Relaxed structures from a DFT study of these cases:
- the reaction MoOCl4 → MoOCl3* + Cl* at a full inhibitor layer of bis(dimethylamino)dimethylsilane (bound by SiMe2(NMe2)2 → SiC4H12N* + C2H6N*; 1.3 per nm²) on bare W(110)
- MoOCl4 adsorbed on a full inhibitor layer of bis(dimethylamino)dimethylsilane (bound by SiMe2(NMe2)2 → SiC4H12N* + C2H6N*; 1.3 per nm²), less one molecule per cell, on bare W(110)
- the reaction MoOCl4 → MoOCl3* + Cl* at a full inhibitor layer of bis(dimethylamino)dimethylsilane (bound by SiMe2(NMe2)2 → SiC4H12N* + C2H6N*; 1.3 per nm²), less one molecule per cell, on bare W(110)

They can include metastable forms and reference structures, such as a clean host or a free molecule. Learned potentials proposed many of the starting structures, and made any amorphous part.

A slab (C12Cl4H36MoN4OSi2W84), relaxed in r2SCAN+rVV10 with the first 42 atoms held:
144
Lattice="12.9382 0 0 -5.9863 11.47 0 0 0 27.5" pbc="T T F"
W 3.862 0.273 6
W 11.586 0.819 6
W 6.373 1.365 6
W 1.159 1.912 6
W 8.883 2.458 6
W 3.669 3.004 6
W -1.545 3.55 6
W 6.179 4.096 6
W 0.965 4.643 6
W 8.69 5.189 6
W 3.476 5.735 6
W -1.738 6.281 6
W 5.986 6.827 6
W 0.772 7.374 6
W 8.497 7.92 6
W 3.283 8.466 6
W -1.931 9.012 6
W 5.793 9.558 6
W 0.579 10.104 6
W -4.635 10.651 6
W 3.09 11.197 6
W 0 0 8.235
W 7.724 0.546 8.235
W 2.51 1.092 8.235
W 10.235 1.639 8.235
W 5.021 2.185 8.235
W -0.193 2.731 8.235
W 7.531 3.277 8.235
W 2.317 3.823 8.235
W 10.042 4.37 8.235
W 4.828 4.916 8.235
W -0.386 5.462 8.235
W 7.338 6.008 8.235
W 2.124 6.554 8.235
W -3.09 7.101 8.235
W 4.635 7.647 8.235
W -0.579 8.193 8.235
W 7.145 8.739 8.235
W 1.931 9.285 8.235
W -3.283 9.832 8.235
W 4.441 10.378 8.235
W -0.772 10.924 8.235
W 3.87 0.268 10.442
W 6.394 1.379 10.45
W 11.573 0.82 10.486
W 1.14 1.907 10.495
W 8.886 2.447 10.471
W 3.669 3.007 10.455
W -1.537 3.55 10.482
W 6.194 4.108 10.458
W 0.946 4.624 10.481
W 8.708 5.206 10.506
W 3.471 5.736 10.451
W -1.737 6.286 10.482
W 5.996 6.84 10.463
W 0.774 7.364 10.451
W 8.5 7.916 10.505
W 3.29 8.474 10.462
W -1.948 8.981 10.508
W 5.788 9.563 10.468
W 0.569 10.11 10.464
W -4.624 10.654 10.479
W 3.078 11.193 10.473
W 2.551 1.107 12.642
W 10.241 1.623 12.585
W 5.031 2.231 12.605
W 2.359 3.891 12.631
W 10.108 4.356 12.605
W 4.827 4.972 12.572
W -0.374 5.468 12.616
W 2.114 6.566 12.618
W 4.621 7.648 12.601
W -0.583 8.146 12.648
W 7.105 8.682 12.63
W 1.923 9.266 12.61
W -0.746 11.015 12.553
W 7.714 0.578 12.719
W 7.457 3.304 12.659
W 7.383 6.016 12.727
W -3.287 9.807 12.687
W 6.906 11.469 12.655
W 4.413 10.378 12.781
W -0.165 2.694 12.874
W -3.086 7.045 12.995
N 7.382 4.568 14.442
Cl -1.406 9.754 14.486
Cl 3.314 2.586 14.605
Mo 1.287 0.781 14.727
H 7.533 1.462 14.683
Cl -5.094 9.863 14.668
H 9.479 4.529 14.81
H 5.274 4.813 14.809
Si 2.376 10.367 14.838
O 0.201 2.479 15.003
N -3.082 7.134 15.002
N 4.207 10.376 15.091
H 10.46 0.989 15.347
C 8.533 4.259 15.297
C 6.21 4.54 15.328
H -0.992 6.992 15.304
H 4.191 8.266 15.306
C 7.684 0.599 15.385
H 7.774 7.247 15.391
H 8.558 3.196 15.552
H -1.645 4.631 15.74
H 5.73 9.044 15.715
C 10.726 0.049 15.839
H 6.699 0.425 15.823
H 6.054 3.549 15.773
H 2.359 5.725 15.791
H 0.602 5.798 15.84
C 4.648 9.142 15.777
C -1.906 7.166 15.869
C 8.729 7.33 15.91
H 5.831 11.466 15.868
H 8.354 1.005 16.148
H 6.329 5.28 16.131
H 1.983 8.251 16.147
H 8.512 4.823 16.233
H 0.604 9.348 16.229
C 1.694 9.295 16.246
C 1.481 5.551 16.436
H -1.832 8.142 16.364
H -4.133 8.308 16.398
H 10.66 3.181 16.506
Si 0.124 3.133 16.559
C -1.52 3.964 16.59
Cl -3.306 11.457 16.561
H -2 6.423 16.663
H 8.765 6.59 16.717
H 4.353 9.161 16.833
H 10.346 0.051 16.87
N 1.428 4.184 16.899
H 3.517 4.007 17.096
H 2.034 9.672 17.218
H 1.534 6.254 17.279
H -1.693 4.509 17.519
C 2.599 3.816 17.669
H 12.135 1.201 17.785
H 0.952 1.169 17.943
C 0.087 1.824 17.882
H 2.589 2.757 17.924
H 2.662 4.401 18.597
H -0.001 2.363 18.831

A slab (C12Cl4H36MoN4OSi2W84), relaxed in r2SCAN+rVV10 with the first 42 atoms held:
144
Lattice="12.9382 0 0 -5.9863 11.47 0 0 0 27.5" pbc="T T F"
W 3.862 0.273 6
W 11.586 0.819 6
W 6.373 1.365 6
W 1.159 1.912 6
W 8.883 2.458 6
W 3.669 3.004 6
W -1.545 3.55 6
W 6.179 4.096 6
W 0.965 4.643 6
W 8.69 5.189 6
W 3.476 5.735 6
W -1.738 6.281 6
W 5.986 6.827 6
W 0.772 7.374 6
W 8.497 7.92 6
W 3.283 8.466 6
W -1.931 9.012 6
W 5.793 9.558 6
W 0.579 10.104 6
W -4.635 10.651 6
W 3.09 11.197 6
W 0 0 8.235
W 7.724 0.546 8.235
W 2.51 1.092 8.235
W 10.235 1.639 8.235
W 5.021 2.185 8.235
W -0.193 2.731 8.235
W 7.531 3.277 8.235
W 2.317 3.823 8.235
W 10.042 4.37 8.235
W 4.828 4.916 8.235
W -0.386 5.462 8.235
W 7.338 6.008 8.235
W 2.124 6.554 8.235
W -3.09 7.101 8.235
W 4.635 7.647 8.235
W -0.579 8.193 8.235
W 7.145 8.739 8.235
W 1.931 9.285 8.235
W -3.283 9.832 8.235
W 4.441 10.378 8.235
W -0.772 10.924 8.235
W 3.861 0.29 10.464
W 11.572 0.791 10.486
W 6.396 1.377 10.454
W 1.161 1.917 10.494
W 8.877 2.441 10.475
W 3.666 3 10.473
W -1.536 3.538 10.452
W 6.184 4.11 10.485
W 0.968 4.643 10.46
W 8.689 5.195 10.48
W 3.472 5.725 10.472
W -1.73 6.289 10.467
W 5.994 6.847 10.474
W 0.781 7.381 10.452
W 8.476 7.906 10.477
W 3.3 8.479 10.459
W -1.942 9 10.471
W 5.794 9.558 10.488
W 0.557 10.115 10.46
W -4.641 10.651 10.489
W 3.082 11.187 10.487
W 10.231 1.627 12.605
W -0.197 2.689 12.624
W 10.096 4.354 12.576
W 4.805 4.935 12.604
W -0.356 5.444 12.568
W 2.115 6.606 12.597
W 4.636 7.655 12.607
W 1.865 9.284 12.61
W -3.272 9.827 12.557
W -0.798 10.931 12.58
W 6.945 11.466 12.648
W 7.676 0.606 12.707
W 2.556 1.112 12.728
W 4.997 2.24 12.661
W 7.503 3.321 12.697
W 2.283 3.857 12.746
W 7.424 6.018 12.729
W -3.021 7.06 12.697
W -0.597 8.211 12.713
W 7.137 8.679 12.704
W 4.387 10.374 12.794
N 7.653 4.649 14.438
N -1.741 7.546 14.44
H 2.136 0.212 14.502
H 7.435 1.522 14.684
H 9.821 4.688 14.654
H -0.904 5.579 14.686
Si 2.251 10.4 14.836
Si 3.586 2.48 14.861
H 5.608 4.541 14.949
H -2.573 9.447 14.904
Cl 7.554 9.988 14.902
N 2.281 3.807 14.989
H 0.571 2.535 15.098
N 4.073 10.457 15.06
C 2.64 0.884 15.246
H 10.17 1.097 15.186
C 8.879 4.653 15.243
C -1.14 6.493 15.267
C 7.552 0.639 15.363
C 6.579 4.621 15.441
H 3.697 5.351 15.365
H 2.007 5.854 15.416
C -2.257 8.526 15.406
H 3.962 8.386 15.472
H 11.656 0.256 15.631
C 1.013 3.394 15.621
H 0.309 4.226 15.587
H 3.391 0.228 15.691
C 10.574 0.211 15.695
H 6.548 0.456 15.749
C 2.701 5.043 15.678
H 5.556 9.076 15.716
H -0.228 6.852 15.755
C 4.498 9.266 15.836
H 8.934 3.753 15.869
H 8.918 5.543 15.883
H -3.108 8.103 15.945
H 1.845 1.056 15.972
H -1.836 6.148 16.043
H 6.691 3.743 16.084
H 6.602 5.524 16.057
H -1.493 8.811 16.136
H 8.192 1.011 16.167
H 1.799 8.32 16.206
H 0.46 9.469 16.212
C 1.546 9.377 16.265
H 5.283 1.961 16.646
C 4.415 2.615 16.57
H 1.166 3.104 16.667
H 10.289 0.253 16.753
H 4.719 3.62 16.849
H 2.687 4.903 16.765
H 4.273 9.402 16.9
Cl 7.434 7.62 17.142
H 1.871 9.769 17.235
H 3.672 2.269 17.296
Mo -4.925 9.855 17.563
O -3.28 10.057 17.552
Cl 0.109 0.511 17.784
Cl 7.538 9.49 19.778

A slab (C12Cl4H36MoN4OSi2W84, net moment 1.7 μB), relaxed in r2SCAN+rVV10 with the first 42 atoms held:
144
Lattice="12.9382 0 0 -5.9863 11.47 0 0 0 27.5" pbc="T T F"
W 3.862 0.273 6
W 11.586 0.819 6
W 6.373 1.365 6
W 1.159 1.912 6
W 8.883 2.458 6
W 3.669 3.004 6
W -1.545 3.55 6
W 6.179 4.096 6
W 0.965 4.643 6
W 8.69 5.189 6
W 3.476 5.735 6
W -1.738 6.281 6
W 5.986 6.827 6
W 0.772 7.374 6
W 8.497 7.92 6
W 3.283 8.466 6
W -1.931 9.012 6
W 5.793 9.558 6
W 0.579 10.104 6
W -4.635 10.651 6
W 3.09 11.197 6
W 0 0 8.235
W 7.724 0.546 8.235
W 2.51 1.092 8.235
W 10.235 1.639 8.235
W 5.021 2.185 8.235
W -0.193 2.731 8.235
W 7.531 3.277 8.235
W 2.317 3.823 8.235
W 10.042 4.37 8.235
W 4.828 4.916 8.235
W -0.386 5.462 8.235
W 7.338 6.008 8.235
W 2.124 6.554 8.235
W -3.09 7.101 8.235
W 4.635 7.647 8.235
W -0.579 8.193 8.235
W 7.145 8.739 8.235
W 1.931 9.285 8.235
W -3.283 9.832 8.235
W 4.441 10.378 8.235
W -0.772 10.924 8.235
W -1.535 3.544 10.45
W 3.857 0.284 10.475
W 11.57 0.798 10.475
W 6.396 1.375 10.467
W 1.163 1.92 10.493
W 8.874 2.443 10.478
W 3.668 2.999 10.478
W 6.185 4.102 10.487
W 0.969 4.646 10.463
W 8.691 5.193 10.478
W 3.471 5.723 10.47
W -1.73 6.296 10.472
W 5.986 6.834 10.454
W 0.783 7.384 10.456
W 8.485 7.912 10.478
W 3.296 8.481 10.461
W -1.933 9.003 10.47
W 5.793 9.56 10.479
W 0.559 10.114 10.467
W -4.636 10.655 10.492
W 3.08 11.188 10.489
W 12.926 0.016 12.631
W 10.233 1.63 12.596
W -0.193 2.696 12.615
W 10.094 4.357 12.574
W 4.809 4.933 12.604
W -0.35 5.451 12.573
W 2.118 6.606 12.599
W 4.633 7.653 12.597
W 7.111 8.632 12.64
W 1.892 9.286 12.63
W -3.292 9.861 12.602
W -0.819 10.927 12.592
W 7.688 0.604 12.715
W 2.556 1.152 12.74
W 5.004 2.243 12.673
W 7.495 3.318 12.723
W 7.438 6.01 12.701
W -3.014 7.075 12.706
W -0.593 8.217 12.718
W 2.286 3.864 12.762
W 4.409 10.377 12.798
N 7.659 4.684 14.448
N -1.714 7.55 14.463
Cl -5.084 9.92 14.539
H 1.868 0.493 14.597
H 9.827 4.542 14.669
H -0.952 5.543 14.655
H 7.434 1.447 14.765
Si 3.585 2.491 14.885
Si 2.417 10.403 14.856
N 2.311 3.845 15.024
H 5.618 4.704 14.985
H -2.373 9.5 14.997
H 10.265 1.209 15.149
N 4.244 10.557 15.069
H 0.582 2.603 15.157
C 8.889 4.699 15.244
C 2.576 0.952 15.324
C -1.116 6.467 15.252
C 7.623 0.576 15.437
H 3.737 5.386 15.363
H 2.052 5.896 15.43
C 6.595 4.847 15.451
C -2.131 8.547 15.47
H 4.46 8.483 15.466
H 3.263 0.171 15.647
H 11.79 0.415 15.59
H 0.348 4.301 15.617
C 10.704 0.346 15.669
C 1.038 3.459 15.667
C 2.745 5.085 15.692
H -0.171 6.785 15.702
H 6.645 0.312 15.844
H 9.01 5.657 15.764
H 6.642 5.845 15.903
C 4.792 9.439 15.877
H 5.877 9.462 15.871
H 8.874 3.887 15.985
H -3.004 8.19 16.025
H 1.895 1.172 16.149
H -1.79 6.139 16.055
H 2.201 8.245 16.146
H 8.248 0.986 16.235
H 6.699 4.097 16.24
H -1.327 8.738 16.187
H 0.726 9.217 16.169
C 1.815 9.259 16.238
H 5.511 2.096 16.459
C 4.552 2.609 16.517
H 10.431 0.398 16.73
H 1.193 3.194 16.72
H 4.735 3.633 16.835
H 2.743 4.959 16.782
H 4.46 9.522 16.917
H 2.079 9.656 17.224
H 3.948 2.115 17.284
Cl 7.714 8.006 17.64
O -2.735 10.263 17.848
Cl 0.196 0.06 18.133
Mo -4.21 9.889 18.567
Cl -4.165 9.558 20.827

A slab (C12Cl4H36MoN4OSi2W84), relaxed in r2SCAN+rVV10 with the first 42 atoms held:
144
Lattice="12.9382 0 0 -5.9863 11.47 0 0 0 27.5" pbc="T T F"
W 3.862 0.273 6
W 11.586 0.819 6
W 6.373 1.365 6
W 1.159 1.912 6
W 8.883 2.458 6
W 3.669 3.004 6
W -1.545 3.55 6
W 6.179 4.096 6
W 0.965 4.643 6
W 8.69 5.189 6
W 3.476 5.735 6
W -1.738 6.281 6
W 5.986 6.827 6
W 0.772 7.374 6
W 8.497 7.92 6
W 3.283 8.466 6
W -1.931 9.012 6
W 5.793 9.558 6
W 0.579 10.104 6
W -4.635 10.651 6
W 3.09 11.197 6
W 0 0 8.235
W 7.724 0.546 8.235
W 2.51 1.092 8.235
W 10.235 1.639 8.235
W 5.021 2.185 8.235
W -0.193 2.731 8.235
W 7.531 3.277 8.235
W 2.317 3.823 8.235
W 10.042 4.37 8.235
W 4.828 4.916 8.235
W -0.386 5.462 8.235
W 7.338 6.008 8.235
W 2.124 6.554 8.235
W -3.09 7.101 8.235
W 4.635 7.647 8.235
W -0.579 8.193 8.235
W 7.145 8.739 8.235
W 1.931 9.285 8.235
W -3.283 9.832 8.235
W 4.441 10.378 8.235
W -0.772 10.924 8.235
W 0.607 10.093 10.423
W 3.845 0.269 10.46
W 11.562 0.815 10.462
W 6.379 1.364 10.484
W 1.153 1.935 10.476
W 8.87 2.448 10.476
W 3.654 2.981 10.493
W -1.549 3.557 10.451
W 6.18 4.087 10.5
W 0.972 4.651 10.463
W 8.695 5.203 10.5
W 3.473 5.71 10.478
W -1.74 6.298 10.461
W 5.989 6.83 10.455
W 0.787 7.374 10.453
W 8.496 7.926 10.503
W 3.305 8.474 10.47
W -1.937 8.992 10.491
W 5.798 9.563 10.483
W -4.644 10.671 10.488
W 3.098 11.184 10.461
W -0.02 0.043 12.601
W 10.227 1.638 12.591
W -0.216 2.732 12.584
W 10.078 4.376 12.576
W 4.798 4.899 12.599
W -0.379 5.502 12.568
W 2.117 6.578 12.603
W 4.649 7.634 12.599
W -0.568 8.159 12.623
W 7.077 8.653 12.641
W 1.988 9.316 12.64
W -0.736 10.884 12.568
W 7.732 0.574 12.666
W 5.008 2.098 12.704
W 7.508 3.331 12.742
W 7.407 6.019 12.705
W -3.33 9.874 12.716
W 2.518 1.185 12.769
W 2.282 3.87 12.766
W 4.438 10.371 12.8
W -3.051 7.108 12.963
N 7.579 4.763 14.467
Cl -5.146 10.135 14.479
Cl 6.73 1.898 14.608
Mo -2.151 11.221 14.608
H 9.714 4.56 14.748
H -0.154 2.749 14.841
H -0.242 4.557 14.829
Cl -0.486 9.419 14.767
O 2.369 1.165 14.872
H 5.493 4.832 14.905
N -2.978 7.139 14.959
H 10.037 1.166 15.108
Si 2.669 10.056 15.07
N 4.457 10.547 15.126
N 1.696 3.766 15.18
H -0.954 6.581 15.197
C 0.233 3.689 15.296
C 8.754 4.458 15.289
H 1.6 5.856 15.33
H 11.725 0.716 15.435
C 6.466 4.885 15.419
H 7.949 7.631 15.381
H 3.236 7.634 15.528
C 10.684 0.443 15.625
H 5.311 8.653 15.582
H 8.686 3.435 15.676
H 3.18 5.172 15.736
C 2.107 5.028 15.833
C -1.842 6.768 15.798
H 1.54 7.996 15.835
H 4.675 3.115 15.891
H 6.513 5.847 15.94
C 8.92 7.613 15.872
Si 2.374 2.319 16.037
C 2.557 8.372 15.959
C 5.2 9.639 16.034
H 8.837 5.141 16.138
H 6.489 4.082 16.164
H -3.766 8.61 16.247
H 6.188 10.042 16.242
H -0.108 3.665 16.34
H 8.12 0.745 16.358
H -2.078 5.868 16.386
C 1.934 11.151 16.435
H -1.619 7.575 16.507
H 0.855 11.014 16.526
H 10.478 0.513 16.7
C 4.035 2.767 16.696
H 8.858 6.959 16.752
H 1.822 5.047 16.896
H 2.746 8.461 17.035
H 4.677 9.548 16.991
Cl -2.312 10.748 17.002
H 0.295 1.403 17.079
H 4.497 1.89 17.153
C 1.247 1.81 17.424
H 2.383 10.796 17.37
H 3.959 3.552 17.452
H 1.76 1.025 17.982
H 1.04 2.635 18.112

A slab (C6Cl4H18MoN2OSiW84), relaxed in r2SCAN+rVV10 with the first 42 atoms held:
117
Lattice="12.9382 0 0 -5.9863 11.47 0 0 0 25" pbc="T T F"
W 3.862 0.273 6
W 11.586 0.819 6
W 6.373 1.365 6
W 1.159 1.912 6
W 8.883 2.458 6
W 3.669 3.004 6
W -1.545 3.55 6
W 6.179 4.096 6
W 0.965 4.643 6
W 8.69 5.189 6
W 3.476 5.735 6
W -1.738 6.281 6
W 5.986 6.827 6
W 0.772 7.374 6
W 8.497 7.92 6
W 3.283 8.466 6
W -1.931 9.012 6
W 5.793 9.558 6
W 0.579 10.104 6
W -4.635 10.651 6
W 3.09 11.197 6
W 0 0 8.235
W 7.724 0.546 8.235
W 2.51 1.092 8.235
W 10.235 1.639 8.235
W 5.021 2.185 8.235
W -0.193 2.731 8.235
W 7.531 3.277 8.235
W 2.317 3.823 8.235
W 10.042 4.37 8.235
W 4.828 4.916 8.235
W -0.386 5.462 8.235
W 7.338 6.008 8.235
W 2.124 6.554 8.235
W -3.09 7.101 8.235
W 4.635 7.647 8.235
W -0.579 8.193 8.235
W 7.145 8.739 8.235
W 1.931 9.285 8.235
W -3.283 9.832 8.235
W 4.441 10.378 8.235
W -0.772 10.924 8.235
W -1.757 6.308 10.43
W 3.859 0.269 10.475
W 11.589 0.823 10.492
W 6.396 1.369 10.468
W 1.167 1.916 10.474
W 8.882 2.44 10.475
W 3.679 2.995 10.457
W -1.541 3.562 10.465
W 6.188 4.102 10.473
W 0.96 4.635 10.484
W 8.685 5.183 10.474
W 3.465 5.728 10.467
W 5.989 6.839 10.459
W 0.776 7.372 10.474
W 8.487 7.923 10.487
W 3.286 8.467 10.489
W -1.929 9.02 10.476
W 5.789 9.554 10.468
W 0.584 10.114 10.476
W -4.643 10.659 10.464
W 3.09 11.187 10.485
W 2.496 1.017 12.648
W 10.25 1.642 12.589
W 5.019 2.217 12.613
W 2.369 3.84 12.64
W 10.06 4.376 12.592
W 4.828 4.959 12.567
W -0.419 5.494 12.632
W -3.109 7.048 12.614
W 4.645 7.651 12.599
W 7.133 8.718 12.629
W -0.737 10.956 12.593
W -5.961 11.448 12.597
W 7.719 0.594 12.744
W 7.478 3.328 12.701
W 7.376 6.023 12.72
W -0.57 8.254 12.651
W 1.91 9.304 12.668
W -3.281 9.852 12.678
W 2.122 6.51 12.787
W 4.456 10.381 12.788
W -0.19 2.709 12.85
N 7.436 4.663 14.457
H 7.585 1.602 14.629
Cl 3.328 2.315 14.577
Cl -2.298 8.362 14.561
Mo 0.577 4.728 14.718
O 0.04 2.931 14.76
H 5.308 4.685 14.803
H 9.568 4.685 14.818
Si 2.53 10.505 14.867
N 4.375 10.62 15.036
H 10.525 1.276 15.1
C 7.807 0.758 15.339
Cl 2.3 6.4 15.264
C 6.264 4.63 15.351
C 8.605 4.707 15.357
H 4.522 8.542 15.447
H 12.013 0.401 15.465
C 10.927 0.385 15.601
H 6.034 9.451 15.613
C 4.955 9.484 15.787
H 6.862 0.574 15.853
H 6.229 3.699 15.932
H 8.623 5.633 15.943
H 8.521 1.209 16.033
H 8.596 3.85 16.041
H 6.285 5.484 16.037
H 0.844 9.452 16.323
C 1.927 9.577 16.395
Cl -0.642 5.616 16.526
H 2.359 8.59 16.519
H 10.702 0.464 16.672
H 4.76 9.597 16.86
H 2.146 10.179 17.284

A slab (C6Cl4H18MoN2OSiW84), relaxed in r2SCAN+rVV10 with the first 42 atoms held:
117
Lattice="12.9382 0 0 -5.9863 11.47 0 0 0 25" pbc="T T F"
W 3.862 0.273 6
W 11.586 0.819 6
W 6.373 1.365 6
W 1.159 1.912 6
W 8.883 2.458 6
W 3.669 3.004 6
W -1.545 3.55 6
W 6.179 4.096 6
W 0.965 4.643 6
W 8.69 5.189 6
W 3.476 5.735 6
W -1.738 6.281 6
W 5.986 6.827 6
W 0.772 7.374 6
W 8.497 7.92 6
W 3.283 8.466 6
W -1.931 9.012 6
W 5.793 9.558 6
W 0.579 10.104 6
W -4.635 10.651 6
W 3.09 11.197 6
W 0 0 8.235
W 7.724 0.546 8.235
W 2.51 1.092 8.235
W 10.235 1.639 8.235
W 5.021 2.185 8.235
W -0.193 2.731 8.235
W 7.531 3.277 8.235
W 2.317 3.823 8.235
W 10.042 4.37 8.235
W 4.828 4.916 8.235
W -0.386 5.462 8.235
W 7.338 6.008 8.235
W 2.124 6.554 8.235
W -3.09 7.101 8.235
W 4.635 7.647 8.235
W -0.579 8.193 8.235
W 7.145 8.739 8.235
W 1.931 9.285 8.235
W -3.283 9.832 8.235
W 4.441 10.378 8.235
W -0.772 10.924 8.235
W 3.867 0.268 10.462
W 11.587 0.81 10.5
W 6.386 1.375 10.483
W 1.169 1.932 10.501
W 8.875 2.434 10.467
W 3.675 2.988 10.471
W -1.546 3.552 10.453
W 6.185 4.102 10.488
W 0.953 4.657 10.492
W 8.682 5.181 10.477
W 3.476 5.742 10.467
W -1.735 6.286 10.459
W 5.995 6.843 10.457
W 0.766 7.379 10.463
W 8.49 7.91 10.472
W 3.291 8.479 10.47
W -1.939 9.01 10.457
W 5.79 9.556 10.462
W 0.575 10.12 10.47
W -4.63 10.665 10.494
W 3.084 11.189 10.481
W 10.045 4.365 12.546
W 10.197 1.649 12.589
W 5.013 2.209 12.639
W 4.863 4.953 12.575
W -3.081 7.084 12.613
W 4.667 7.67 12.596
W -0.572 8.181 12.622
W 7.16 8.723 12.629
W 1.923 9.277 12.642
W -3.269 9.776 12.627
W -0.781 10.877 12.569
W 7.7 0.579 12.739
W 2.552 1.049 12.714
W -0.238 2.734 12.707
W 7.496 3.311 12.714
W 2.355 3.881 12.695
W -0.383 5.484 12.662
W 7.382 6.002 12.737
W 2.146 6.634 12.683
W 6.934 11.397 12.65
W 4.454 10.4 12.796
O 0.729 1.188 14.04
N 7.5 4.637 14.478
H 7.47 1.462 14.684
Mo 1.681 2.779 14.8
H 9.63 4.772 14.756
Cl 2.751 5.372 14.765
Cl 3.847 1.521 14.892
Cl -0.437 4.075 14.919
H 5.408 4.504 14.901
Si 2.492 10.426 14.856
N 4.326 10.535 15.061
H 10.48 1.181 15.204
C 8.696 4.684 15.336
C 7.736 0.631 15.398
C 6.368 4.568 15.423
H 4.481 8.441 15.376
H 11.942 0.279 15.632
H 5.982 9.352 15.619
C 10.852 0.278 15.702
C 4.9 9.37 15.771
H 6.798 0.412 15.912
H 8.764 3.782 15.956
H 8.68 5.566 15.988
H 8.426 1.121 16.089
H 6.434 3.672 16.054
H 6.354 5.455 16.067
H 2.19 8.25 16.106
H 0.771 9.29 16.185
C 1.862 9.283 16.221
H 10.565 0.316 16.76
H 4.679 9.428 16.843
Cl 2.011 3.184 17.122
H 2.177 9.651 17.204

A slab (C6Cl4H18MoN2OSiW84), relaxed in r2SCAN+rVV10 with the first 42 atoms held:
117
Lattice="12.9382 0 0 -5.9863 11.47 0 0 0 25" pbc="T T F"
W 3.862 0.273 6
W 11.586 0.819 6
W 6.373 1.365 6
W 1.159 1.912 6
W 8.883 2.458 6
W 3.669 3.004 6
W -1.545 3.55 6
W 6.179 4.096 6
W 0.965 4.643 6
W 8.69 5.189 6
W 3.476 5.735 6
W -1.738 6.281 6
W 5.986 6.827 6
W 0.772 7.374 6
W 8.497 7.92 6
W 3.283 8.466 6
W -1.931 9.012 6
W 5.793 9.558 6
W 0.579 10.104 6
W -4.635 10.651 6
W 3.09 11.197 6
W 0 0 8.235
W 7.724 0.546 8.235
W 2.51 1.092 8.235
W 10.235 1.639 8.235
W 5.021 2.185 8.235
W -0.193 2.731 8.235
W 7.531 3.277 8.235
W 2.317 3.823 8.235
W 10.042 4.37 8.235
W 4.828 4.916 8.235
W -0.386 5.462 8.235
W 7.338 6.008 8.235
W 2.124 6.554 8.235
W -3.09 7.101 8.235
W 4.635 7.647 8.235
W -0.579 8.193 8.235
W 7.145 8.739 8.235
W 1.931 9.285 8.235
W -3.283 9.832 8.235
W 4.441 10.378 8.235
W -0.772 10.924 8.235
W 3.86 0.264 10.472
W 11.585 0.813 10.497
W 6.38 1.364 10.49
W 1.163 1.926 10.496
W 8.878 2.433 10.463
W 3.669 2.976 10.479
W -1.547 3.543 10.46
W 6.19 4.11 10.465
W 0.957 4.642 10.471
W 8.689 5.18 10.478
W 3.467 5.731 10.472
W -1.735 6.282 10.462
W 5.988 6.833 10.465
W 0.779 7.378 10.459
W 8.487 7.904 10.469
W 3.295 8.469 10.474
W -1.932 9.015 10.474
W 5.792 9.563 10.469
W 0.578 10.106 10.457
W -4.639 10.663 10.496
W 3.085 11.189 10.486
W 10.222 1.639 12.6
W 5.059 2.237 12.625
W 10.057 4.379 12.569
W 4.838 4.92 12.573
W -0.416 5.495 12.581
W -3.093 7.085 12.637
W 4.639 7.641 12.607
W -0.587 8.216 12.618
W 7.132 8.682 12.626
W 1.892 9.264 12.621
W -3.337 9.724 12.609
W -0.821 10.91 12.647
W 7.733 0.577 12.717
W -0.247 2.744 12.721
W 7.502 3.296 12.688
W 2.314 3.842 12.718
W 7.382 5.997 12.723
W 2.138 6.591 12.686
W 6.951 11.414 12.654
W 2.5 1.15 12.803
W 4.445 10.375 12.796
O 4.335 0.829 13.851
N 7.44 4.626 14.449
H 7.471 1.429 14.674
H 5.307 4.567 14.787
H 9.561 4.668 14.811
Si 2.408 10.359 14.85
Cl 1.469 0.168 14.893
Mo 1.767 2.694 14.862
Cl 1.881 5.266 14.907
N 4.239 10.452 15.066
Cl -0.565 3.027 15.197
H 10.33 1.087 15.258
C 6.264 4.571 15.338
H 4.409 8.354 15.346
C 7.639 0.564 15.376
C 8.601 4.659 15.355
H 5.895 9.277 15.635
C 10.728 0.189 15.738
H 11.815 0.227 15.673
H 6.651 0.353 15.791
C 4.81 9.281 15.765
H 6.253 3.65 15.933
H 8.599 3.782 16.013
H 6.251 5.437 16.011
H 8.6 5.568 15.969
H 8.27 1.011 16.149
H 2.12 8.201 16.121
H 0.676 9.211 16.159
C 1.767 9.227 16.22
Cl 3.516 2.506 16.377
H 10.433 0.196 16.796
H 4.568 9.316 16.834
H 2.051 9.613 17.206
